Relaxed structures from a DFT study of P on Si's site next to interstitial H in HfSiO4 (I41/amd)

They can include metastable forms and reference structures, such as a clean host or a free molecule. Learned potentials proposed many of the starting structures, and made any amorphous part.

A periodic cell (HHf30O120PSi29, charge -2), relaxed in DD-r2SCAN (26.9% exact exchange):
181
Lattice="9.8282 3.2761 8.9057 3.2761 -9.8282 -8.9057 -3.2761 9.8282 -8.9057" pbc="T T T"
O 0.001 1.213 -15.895
O 1.215 -3.272 -14.425
O 1.194 -0.028 -13.774
Hf 3.246 0.007 -13.358
Si 0.006 3.273 -13.371
O 3.037 2.018 -12.97
O 3.277 -2.063 -12.935
O 0.007 2.06 -12.307
O 0.008 4.481 -12.303
Si 3.271 -3.274 -11.875
Si 3.406 3.214 -11.922
O -2.064 6.563 -11.462
O 2.057 -0.037 -11.443
O 4.474 0.041 -11.439
O 2.069 -3.276 -10.802
O 4.485 -3.27 -10.816
O 2.131 3.272 -10.843
O 4.49 3.247 -10.699
Si 3.274 -6.546 -10.393
Si 3.261 0.004 -10.374
Hf 0.07 3.275 -10.418
Hf 6.592 3.271 -10.379
O 0.003 1.204 -9.985
O 0.005 5.345 -9.988
O 6.549 -1.219 -9.924
O 6.534 1.185 -9.864
O 3.301 -7.738 -9.307
O 3.27 -5.332 -9.333
O 3.283 -1.213 -9.319
O 3.253 1.195 -9.294
O 3.275 5.331 -9.343
Hf 3.264 -3.269 -8.908
Hf 3.296 3.293 -8.904
Si -0.002 6.549 -8.915
Si 6.539 -0.029 -8.83
O 1.207 -3.275 -8.472
O 5.341 -3.264 -8.505
O 1.217 3.273 -8.507
O 7.779 3.276 -8.452
O 5.353 3.274 -8.44
O 5.334 -6.54 -7.857
O 1.197 -0.007 -7.84
O 5.33 -0.037 -7.781
O 7.76 -0.028 -7.792
O 1.193 6.546 -7.844
O -1.213 6.563 -7.849
Hf 3.279 6.657 -7.453
Hf 3.272 -6.543 -7.417
Si 6.547 -3.265 -7.439
Hf 3.245 0.009 -7.399
Si 0.012 3.286 -7.437
Si 6.563 3.27 -7.396
O 3.259 -4.475 -7.013
O 3.261 -2.066 -7.005
O 3.272 2.061 -6.98
O 9.822 2.07 -7
O 3.272 4.488 -7.004
O 6.497 -4.472 -6.381
O 6.556 -2.072 -6.355
O 0.009 2.084 -6.362
O 0.003 4.491 -6.364
O 6.561 2.059 -6.328
O 6.571 4.477 -6.327
O -0.01 8.631 -6.347
Hf 6.567 -6.529 -5.975
Si 3.257 -3.272 -5.941
Hf 6.545 -0.013 -5.893
Si 3.277 3.294 -5.945
Si 9.817 3.273 -5.932
Hf 0.018 6.562 -5.945
Hf 6.536 6.554 -5.942
O 4.461 -6.52 -5.56
O 2.038 -0.006 -5.515
O 4.466 -0.007 -5.502
O 8.626 -0.002 -5.502
O 2.057 6.576 -5.507
O 4.494 6.574 -5.512
O 8.608 6.554 -5.514
O 2.048 -3.272 -4.872
O 4.467 -3.271 -4.881
O 8.623 -3.301 -4.913
O 2.071 3.291 -4.867
O 4.482 3.283 -4.865
O 8.615 3.268 -4.859
O 2.069 9.897 -4.853
Hf 6.554 -3.313 -4.476
Si 3.246 0 -4.452
Hf 0 3.281 -4.459
Si 3.279 6.602 -4.463
Si 9.839 -0.027 -4.441
Hf 6.547 3.267 -4.435
O 6.565 -5.373 -4.069
O 6.553 -1.229 -4.03
O 0.012 1.22 -4.03
O 6.547 1.188 -4.021
O -0.008 5.348 -4.039
O 6.552 5.344 -4.026
O 6.548 7.77 -4.043
H 8.246 -7.058 -3.818
O 9.819 -5.419 -3.389
O 3.261 -1.211 -3.389
O 9.842 -1.245 -3.394
O 3.261 1.214 -3.395
O 9.837 1.188 -3.379
O 3.283 5.376 -3.399
O 3.288 7.791 -3.367
Hf 9.83 -3.388 -3.003
Hf 3.28 -3.276 -2.979
Si 0.004 0.02 -2.952
Hf 3.269 3.286 -2.99
Hf 9.822 3.26 -2.962
Si 6.567 6.562 -2.973
Si 6.552 -0.025 -2.945
Hf 3.294 9.844 -2.829
O 5.344 -3.326 -2.597
O 7.764 -3.345 -2.603
O 11.898 -3.288 -2.556
O 1.201 3.293 -2.561
O 7.751 3.249 -2.549
O 5.337 3.253 -2.544
O 5.362 9.759 -2.538
O 1.232 -0.004 -1.905
O 5.326 -0.016 -1.915
O 7.775 -0.02 -1.911
O 5.358 6.572 -1.904
O 7.783 6.57 -1.916
Si 6.556 -3.332 -1.535
Hf 3.293 0.003 -1.488
Hf 9.809 -0.023 -1.486
Si 6.546 3.234 -1.469
Hf 3.281 6.548 -1.501
Si 6.57 9.829 -1.478
O 9.849 -4.485 -1.069
O 3.279 -2.074 -1.079
O 9.822 -2.075 -1.071
O 3.23 2.075 -1.102
O 9.823 2.067 -1.07
O 3.247 4.491 -1.101
O 6.56 -2.089 -0.542
O 6.554 4.495 -0.458
O 6.555 2.054 -0.383
O 6.573 8.632 -0.404
O 6.539 11.043 -0.421
Si 9.836 -3.276 -0.007
Hf 0.013 0.016 0.005
Si 3.247 3.278 -0.038
Si 9.826 3.275 -0.003
Hf 6.581 6.569 -0.024
Hf 6.552 -0.106 0.116
O 2.066 0.002 0.431
O 4.462 0.014 0.393
O 8.636 0.03 0.408
O 4.488 6.548 0.41
O 8.645 6.575 0.39
O 4.468 3.28 0.984
O 8.64 -3.295 1.066
O 11.042 -3.269 1.066
O 8.618 3.298 1.061
Si 3.288 0.003 1.484
Si 9.815 0.013 1.493
Hf 6.54 3.368 1.459
Hf 6.555 9.837 1.5
O 6.552 -1.269 1.738
O 6.629 5.42 1.814
O 6.506 1.216 1.925
O 6.563 7.791 1.909
O 3.311 1.219 2.539
O 9.809 -1.19 2.567
O 9.809 1.22 2.566
Si 6.569 6.56 2.948
Hf 9.734 3.296 2.988
O 5.339 3.573 3.155
O 7.719 3.333 3.394
P 6.463 0.996 3.458
O 7.688 0.188 4.038
O 7.768 6.54 4.023
Hf 9.803 0.018 4.448
Si 6.336 3.049 4.458
O 9.806 2.076 4.901
O 6.887 2.045 5.778
O 8.684 3.371 7.078

A periodic cell (HHf30O120PSi29, charge +2), relaxed in r2SCAN:
181
Lattice="9.8719 3.2906 8.956 3.2906 -9.8719 -8.956 -3.2906 9.8719 -8.956" pbc="T T T"
O 0.003 1.222 -16.011
Si 0.007 0.01 -14.93
O 1.217 -3.282 -14.513
O 1.218 0.003 -13.851
Hf 3.286 0 -13.433
Si -0.018 3.291 -13.429
O 3.292 -2.074 -13.02
O 3.281 2.083 -13.016
O -0.002 2.077 -12.352
O -0.011 4.506 -12.355
Si 3.285 -3.281 -11.937
Hf 0.008 0.004 -11.94
Si 3.29 3.293 -11.933
O 2.077 -0.003 -11.522
O 4.51 0.011 -11.53
O -2.089 6.591 -11.528
O 2.069 -3.282 -10.864
O 4.502 -3.294 -10.866
O 2.081 3.292 -10.855
O 4.524 3.289 -10.875
Si 3.264 -6.575 -10.468
Si 3.295 0.002 -10.45
Hf -0.001 3.292 -10.446
Hf 6.577 3.279 -10.388
O 6.582 1.212 -10.069
O 6.581 -1.217 -10.044
O -0.009 1.219 -10.016
O -0.013 5.365 -10.03
O 3.264 -7.791 -9.394
O 3.262 -5.365 -9.389
O 3.299 -1.213 -9.375
O 3.293 1.217 -9.373
O 3.278 5.359 -9.368
Hf 3.285 -3.289 -8.957
Si 6.587 0.002 -8.971
Si -0.007 6.581 -8.956
Hf 3.279 3.288 -8.95
O 1.205 -3.285 -8.538
O 5.363 -3.303 -8.539
O 1.206 3.297 -8.531
O 5.374 3.288 -8.538
O 7.79 3.294 -8.545
O 5.356 -6.577 -7.874
O 1.217 -0.003 -7.867
O 5.375 0.009 -7.893
O 7.799 0.008 -7.893
O -1.22 6.582 -7.878
O 1.206 6.576 -7.875
Hf 3.271 -6.576 -7.476
Si 6.576 -3.294 -7.465
Hf 3.311 -0.004 -7.474
Si -0.007 3.288 -7.456
Si 6.586 3.292 -7.452
Hf 3.28 6.58 -7.458
O 3.279 -4.505 -7.053
O 9.874 2.087 -7.052
O 3.286 -2.074 -7.049
O 3.302 2.072 -7.046
O 3.304 4.502 -7.045
O 6.597 -4.507 -6.38
O 6.581 -2.08 -6.386
O 0.021 2.072 -6.372
O 6.593 2.074 -6.386
O -0.009 4.494 -6.362
O 6.587 4.508 -6.386
O 0.001 8.666 -6.388
Hf 6.52 -6.583 -5.952
Si 3.277 -3.291 -5.976
Hf 0.072 -0.013 -5.959
Hf 6.587 0.001 -5.974
Si 3.336 3.287 -5.976
Hf -0.003 6.599 -5.978
Hf 6.574 6.582 -5.967
O 4.49 -6.576 -5.552
O 4.515 -0.002 -5.559
O 8.661 -0.002 -5.556
O 4.499 6.579 -5.553
O 8.649 6.581 -5.559
O 2.091 0.006 -5.549
O 2.07 6.568 -5.55
O 2.065 -3.284 -4.897
O 4.492 -3.297 -4.9
O 8.659 -3.258 -4.862
O 2.123 3.291 -4.888
O 4.533 3.286 -4.89
O 8.668 3.294 -4.895
O 2.077 9.872 -4.892
Hf 6.538 -3.284 -4.475
Si 3.312 0.001 -4.472
Si 9.876 0.003 -4.482
Hf 0.14 3.332 -4.47
Hf 6.602 3.287 -4.479
Si 3.287 6.563 -4.478
O 6.581 -5.365 -4.058
O 6.58 -1.22 -4.06
O -0.013 1.238 -4.064
O 6.59 1.21 -4.062
O -0.014 5.37 -4.057
O 6.583 5.365 -4.061
O 6.575 7.798 -4.061
O 9.829 -5.394 -3.475
O 3.295 -1.214 -3.4
O 9.916 -1.25 -3.44
O 3.298 1.218 -3.398
O 9.868 1.2 -3.388
O 3.291 5.356 -3.394
O 3.285 7.782 -3.401
Hf 3.272 -3.291 -2.983
Si 6.585 -0.003 -2.986
Hf 3.327 3.286 -2.962
Si 6.579 6.58 -2.99
Hf 3.287 9.816 -3.003
Hf 9.818 -3.246 -2.923
O 5.353 -3.295 -2.572
O 7.779 -3.297 -2.554
O 11.934 -3.289 -2.62
O 1.218 3.305 -2.567
O 5.381 3.283 -2.567
O 7.81 3.285 -2.573
O 5.355 9.883 -2.573
O 1.201 0.013 -1.911
O 5.372 0.003 -1.905
O 7.804 -0.019 -1.913
O 5.365 6.579 -1.91
O 7.79 6.582 -1.906
Si 6.553 -3.298 -1.484
Hf 3.292 -0.003 -1.491
Hf 9.873 0.027 -1.477
Si 6.598 3.285 -1.505
Hf 3.283 6.57 -1.485
Si 6.57 9.882 -1.494
O 9.86 -4.497 -1.099
O 3.285 -2.075 -1.074
O 9.852 -2.077 -1.081
O 3.298 2.077 -1.066
O 9.855 2.084 -1.056
O 3.312 4.5 -1.059
O 6.564 -2.082 -0.414
O 6.592 2.077 -0.414
O 6.589 4.495 -0.422
O 6.576 8.666 -0.417
O 6.572 11.1 -0.422
Si 9.856 -3.292 0.006
Hf 0.009 0.011 -0.002
Hf 6.579 -0.017 -0.006
Si 3.289 3.285 0.017
Si 9.864 3.3 0.02
Hf 6.575 6.593 -0.038
O 2.078 0.01 0.415
O 4.51 0.012 0.421
O 8.65 0.005 0.419
O 4.505 6.593 0.418
O 8.638 6.568 0.439
O 8.643 -3.296 1.073
O 11.074 -3.293 1.069
O 4.498 3.277 1.112
O 8.657 3.306 1.125
Hf 6.568 3.273 1.428
Si 3.293 0.01 1.493
Si 9.863 0.001 1.497
Hf 6.58 9.899 1.488
O 6.576 -1.205 1.903
O 6.592 1.243 1.935
O 6.482 5.336 1.895
O 6.588 7.803 1.92
O 9.865 -1.212 2.571
O 3.292 1.224 2.574
O 9.856 1.22 2.573
Si 6.451 6.57 2.917
Si 6.58 0.002 2.984
O 5.392 3.274 3.488
O 7.746 3.403 3.509
H 7.948 5.349 3.893
O 7.797 6.319 3.948
O 7.79 -0.004 4.066
Hf 9.869 -0.004 4.481
P 6.552 3.294 4.49
O 9.863 2.097 4.884
O 6.59 2.116 5.465
Si 9.86 3.306 5.971
O 8.625 3.304 7.024

A periodic cell (HHf30O120PSi29), relaxed in r2SCAN:
181
Lattice="9.8719 3.2906 8.956 3.2906 -9.8719 -8.956 -3.2906 9.8719 -8.956" pbc="T T T"
O 0.003 1.217 -15.999
Si 0.004 0.001 -14.924
O 1.216 -3.296 -14.508
O 1.219 0.005 -13.848
Hf 3.295 0 -13.429
Si -0.005 3.289 -13.433
O 3.288 -2.074 -13.013
O 3.329 2.087 -13.015
O -0.006 2.073 -12.358
O -0.006 4.505 -12.359
Si 3.289 -3.291 -11.94
Si 3.29 3.3 -11.932
O 2.078 0.009 -11.523
O 4.508 0 -11.515
O -2.08 6.593 -11.526
O 2.076 -3.292 -10.863
O 4.505 -3.292 -10.865
O 2.068 3.276 -10.865
O 4.493 3.315 -10.845
Si 3.285 -6.58 -10.453
Si 3.29 0.004 -10.442
Hf -0.001 3.289 -10.448
Hf 6.581 3.295 -10.431
O 6.581 -1.223 -10.025
O -0.006 1.212 -10.028
O 6.581 1.205 -10.001
O 0 5.368 -10.033
O 3.299 -7.792 -9.372
O 3.278 -5.366 -9.376
O 3.286 -1.213 -9.37
O 3.293 1.216 -9.365
O 3.282 5.37 -9.373
Hf 3.293 -9.868 -8.952
Hf 3.286 -3.29 -8.955
Hf 3.29 3.297 -8.953
Si 0.001 6.583 -8.955
Si 6.581 -0.011 -8.94
O 1.214 -3.284 -8.535
O 5.362 -3.29 -8.54
O 1.214 3.298 -8.542
O 5.364 3.299 -8.526
O 7.8 3.299 -8.527
O 5.368 -6.579 -7.874
O 1.21 -0.001 -7.874
O 5.365 -0.016 -7.868
O 7.797 -0.015 -7.867
O -1.214 6.583 -7.878
O 1.215 6.589 -7.879
Hf 3.287 -6.582 -7.467
Si 6.575 -3.287 -7.463
Hf 3.29 0.002 -7.459
Si 0.002 3.298 -7.465
Si 6.582 3.291 -7.457
Hf 3.291 6.596 -7.464
O 3.288 -4.506 -7.045
O 3.288 -2.076 -7.046
O 3.285 2.079 -7.043
O 9.876 2.077 -7.042
O 3.287 4.513 -7.045
O 6.561 -4.501 -6.387
O 6.579 -2.077 -6.384
O 0.018 2.085 -6.389
O 6.583 2.073 -6.386
O -0.001 4.511 -6.388
O 6.583 4.504 -6.38
O -0.005 8.664 -6.383
Hf 6.572 -6.565 -5.955
Si 3.286 -3.29 -5.97
Hf 0.006 0.018 -5.958
Hf 6.582 -0.002 -5.964
Si 3.29 3.297 -5.971
Hf 0 6.586 -5.97
Hf 6.581 6.582 -5.978
O 4.504 -6.588 -5.551
O 2.074 -0.005 -5.551
O 2.076 6.585 -5.551
O 4.507 6.585 -5.556
O 8.656 6.583 -5.559
O 4.503 0.003 -5.55
O 8.659 -0.004 -5.548
O 2.069 -3.284 -4.896
O 4.498 -3.288 -4.892
O 8.656 -3.308 -4.907
O 2.078 3.299 -4.892
O 4.506 3.291 -4.897
O 8.661 3.285 -4.893
O 2.074 9.839 -4.883
Hf 6.575 -3.29 -4.479
Si 3.29 0.001 -4.474
Si 9.874 -0.02 -4.473
Hf 0.004 3.293 -4.48
Hf 6.582 3.293 -4.483
Si 3.292 6.579 -4.479
O 6.581 -1.215 -4.061
O 0.046 1.226 -4.05
O 6.58 1.216 -4.061
O -0.002 5.368 -4.061
O 6.581 5.371 -4.064
O 6.583 7.8 -4.063
O 6.536 -5.357 -4.05
O 9.872 -5.509 -3.498
O 3.289 -1.214 -3.4
O 9.874 -1.246 -3.409
O 3.287 1.216 -3.399
O 9.878 1.198 -3.398
O 3.294 5.363 -3.403
O 3.291 7.784 -3.39
Hf 9.871 -3.35 -3.032
Hf 3.29 -3.289 -2.984
Si 0 0.011 -2.977
Si 6.581 0.001 -2.986
Hf 3.288 3.29 -2.986
Hf 9.873 3.283 -2.985
Si 6.58 6.584 -2.988
Hf 3.29 9.841 -2.962
O 5.366 -3.277 -2.567
O 7.798 -3.308 -2.58
O 11.945 -3.31 -2.58
O 1.214 3.305 -2.565
O 5.365 3.298 -2.578
O 7.797 3.296 -2.578
O 5.363 9.875 -2.56
O 1.22 -0.013 -1.906
O 5.365 0.002 -1.912
O 7.798 0 -1.915
O 5.366 6.584 -1.91
O 7.794 6.585 -1.91
Si 6.586 -3.291 -1.496
Hf 3.291 -0.001 -1.488
Hf 9.871 -0.016 -1.494
Si 6.581 3.295 -1.509
Hf 3.289 6.571 -1.49
Si 6.581 9.881 -1.489
O 9.87 -4.503 -1.122
O 3.288 -2.075 -1.075
O 9.874 -2.083 -1.09
O 3.296 2.077 -1.071
O 9.867 2.073 -1.074
O 3.296 4.503 -1.07
O 6.592 -2.076 -0.419
O 6.581 2.087 -0.433
O 6.58 4.508 -0.427
O 6.584 8.665 -0.416
O 6.578 11.092 -0.41
Si 9.871 -3.297 -0.021
Hf 6.583 0.001 -0.006
Si 3.292 3.289 0.007
Si 9.869 3.287 0.003
Hf 6.58 6.597 -0.007
O 2.077 0.012 0.425
O 4.503 -0.005 0.413
O 8.661 -0.007 0.408
O 4.501 6.583 0.417
O 8.658 6.585 0.416
O 8.66 -3.305 1.062
O 11.084 -3.309 1.061
O 4.508 3.296 1.088
O 8.653 3.295 1.086
Si 3.295 0.008 1.497
Si 9.867 0.005 1.493
Hf 6.581 3.324 1.454
Hf 6.583 9.875 1.5
O 6.582 1.209 1.839
O 6.582 -1.199 1.915
O 6.579 5.385 1.865
O 6.582 7.8 1.912
O 9.876 -1.213 2.565
O 3.316 1.224 2.575
O 9.845 1.222 2.572
Si 6.581 0.036 2.987
Si 6.58 6.571 2.972
O 5.357 3.495 3.449
O 7.805 3.504 3.448
H 6.591 1.844 3.761
O 7.795 6.565 4.048
O 7.798 -0.036 4.072
P 6.583 3.077 4.399
Hf 9.867 0 4.48
O 9.832 2.089 4.895
O 6.578 2.122 5.716
O 8.668 3.316 7.065

A periodic cell (HHf30O120PSi29, charge -2), relaxed in r2SCAN:
181
Lattice="9.8719 3.2906 8.956 3.2906 -9.8719 -8.956 -3.2906 9.8719 -8.956" pbc="T T T"
O 0.001 1.22 -15.987
O 1.223 -3.286 -14.508
O 1.2 -0.03 -13.851
Hf 3.258 0.006 -13.436
Si 0.006 3.287 -13.448
O 3.05 2.024 -13.051
O 3.292 -2.07 -13.01
O 0.008 2.067 -12.376
O 0.01 4.502 -12.372
Si 3.439 3.226 -11.996
Si 3.286 -3.289 -11.942
O 2.063 -0.037 -11.51
O 4.495 0.045 -11.506
O -2.071 6.591 -11.529
O 2.076 -3.291 -10.861
O 4.507 -3.285 -10.875
O 2.147 3.282 -10.907
O 4.516 3.269 -10.749
Si 3.288 -6.575 -10.452
Hf 0.079 3.289 -10.48
Si 3.275 0.005 -10.433
Hf 6.621 3.287 -10.43
O 6.578 -1.226 -9.983
O 0.003 1.212 -10.043
O 0.008 5.366 -10.047
O 6.566 1.193 -9.92
O 3.315 -7.775 -9.359
O 3.284 -5.354 -9.383
O 3.297 -1.22 -9.371
O 3.287 5.353 -9.393
O 3.268 1.202 -9.344
Hf 3.279 -3.283 -8.959
Hf 3.311 3.308 -8.954
Si -0.002 6.577 -8.966
Si 6.569 -0.029 -8.88
O 5.362 -3.278 -8.556
O 1.225 3.287 -8.559
O 1.214 -3.289 -8.522
O 5.376 3.288 -8.486
O 7.816 3.292 -8.501
O 5.354 -6.569 -7.902
O 1.204 -0.008 -7.882
O -1.22 6.59 -7.892
O 1.2 6.576 -7.887
O 5.352 -0.037 -7.823
O 7.798 -0.03 -7.834
Hf 3.285 -6.572 -7.46
Si 6.576 -3.278 -7.482
Si 0.013 3.3 -7.48
Hf 3.294 6.689 -7.496
Hf 3.259 0.009 -7.442
Si 6.593 3.285 -7.435
O 3.273 -4.497 -7.054
O 3.275 -2.073 -7.047
O 3.287 2.066 -7.02
O 9.864 2.077 -7.041
O 3.287 4.509 -7.045
O 6.524 -4.494 -6.417
O 6.586 -2.079 -6.389
O 0.011 2.091 -6.396
O 6.592 2.065 -6.36
O 0.005 4.513 -6.399
O 6.6 4.5 -6.359
O -0.011 8.666 -6.382
Hf 6.591 -6.559 -6.013
Si 3.271 -3.286 -5.975
Si 3.292 3.309 -5.979
Si 9.859 3.287 -5.966
Hf 0.018 6.59 -5.979
Hf 6.564 6.583 -5.975
Hf 6.574 -0.013 -5.926
O 4.481 -6.551 -5.595
O 2.045 -0.007 -5.549
O 4.489 -0.008 -5.534
O 8.663 -0.002 -5.535
O 2.064 6.607 -5.541
O 4.516 6.605 -5.546
O 8.643 6.583 -5.547
O 2.055 -3.287 -4.898
O 4.489 -3.285 -4.907
O 8.66 -3.317 -4.939
O 2.078 3.305 -4.892
O 4.504 3.297 -4.89
O 8.651 3.283 -4.884
O 2.073 9.934 -4.881
Hf 6.583 -3.329 -4.502
Si 3.261 -0.001 -4.478
Si 9.883 -0.027 -4.466
Hf 0.001 3.295 -4.485
Hf 6.576 3.281 -4.459
Si 3.293 6.631 -4.489
O 6.588 -5.393 -4.097
O 6.583 -1.237 -4.055
O 0.011 1.228 -4.055
O -0.007 5.37 -4.064
O 6.577 7.806 -4.067
O 6.577 1.195 -4.045
O 6.581 5.366 -4.05
H 8.27 -7.062 -3.826
O 9.867 -5.437 -3.406
O 9.885 -1.253 -3.411
O 3.276 -1.219 -3.406
O 3.276 1.22 -3.412
O 9.881 1.196 -3.396
O 3.298 5.397 -3.417
O 3.302 7.827 -3.385
Hf 9.874 -3.402 -3.019
Hf 3.295 -3.291 -2.997
Si 0.004 0.02 -2.969
Si 6.581 -0.026 -2.962
Hf 3.284 3.3 -3.007
Hf 9.865 3.274 -2.979
Si 6.598 6.591 -2.989
Hf 3.308 9.887 -2.843
O 7.8 -3.362 -2.619
O 5.365 -3.339 -2.614
O 11.95 -3.301 -2.573
O 1.209 3.307 -2.577
O 5.359 3.267 -2.56
O 7.787 3.263 -2.564
O 5.384 9.804 -2.554
O 1.24 -0.005 -1.915
O 5.348 -0.017 -1.925
O 7.812 -0.021 -1.92
O 5.38 6.601 -1.913
O 7.822 6.598 -1.925
Si 6.585 -3.348 -1.544
Hf 3.308 0.002 -1.498
Hf 9.852 -0.022 -1.495
Si 6.575 3.247 -1.476
Hf 3.296 6.577 -1.51
Si 6.6 9.872 -1.486
O 9.894 -4.506 -1.076
O 3.293 -2.082 -1.087
O 9.865 -2.081 -1.078
O 3.245 2.081 -1.11
O 9.865 2.074 -1.078
O 3.262 4.513 -1.11
O 6.59 -2.096 -0.544
O 6.583 4.516 -0.458
O 6.583 2.06 -0.382
O 6.602 8.668 -0.404
O 6.569 11.094 -0.421
Si 9.879 -3.289 -0.006
Hf 0.014 0.015 0.005
Si 3.261 3.293 -0.039
Si 9.869 3.29 -0.003
Hf 6.612 6.597 -0.025
Hf 6.581 -0.108 0.116
O 2.072 0 0.429
O 4.484 0.012 0.394
O 8.671 0.03 0.409
O 4.51 6.578 0.41
O 8.681 6.603 0.391
O 4.489 3.296 0.992
O 8.675 -3.309 1.074
O 11.092 -3.283 1.075
O 8.654 3.313 1.07
Si 3.301 0.002 1.491
Si 9.858 0.013 1.502
Hf 6.568 3.382 1.466
Hf 6.585 9.88 1.509
O 6.581 -1.273 1.749
O 6.657 5.44 1.824
O 6.535 1.224 1.934
O 6.592 7.827 1.918
O 9.852 -1.198 2.583
O 3.323 1.226 2.551
O 9.852 1.227 2.583
Hf 9.777 3.311 3.005
Si 6.598 6.589 2.966
O 5.358 3.584 3.176
O 7.754 3.351 3.414
P 6.491 1.003 3.48
O 7.805 6.568 4.047
O 7.724 0.181 4.064
Hf 9.847 0.018 4.474
Si 6.365 3.067 4.486
O 9.847 2.083 4.926
O 6.906 2.056 5.814
O 8.72 3.383 7.119
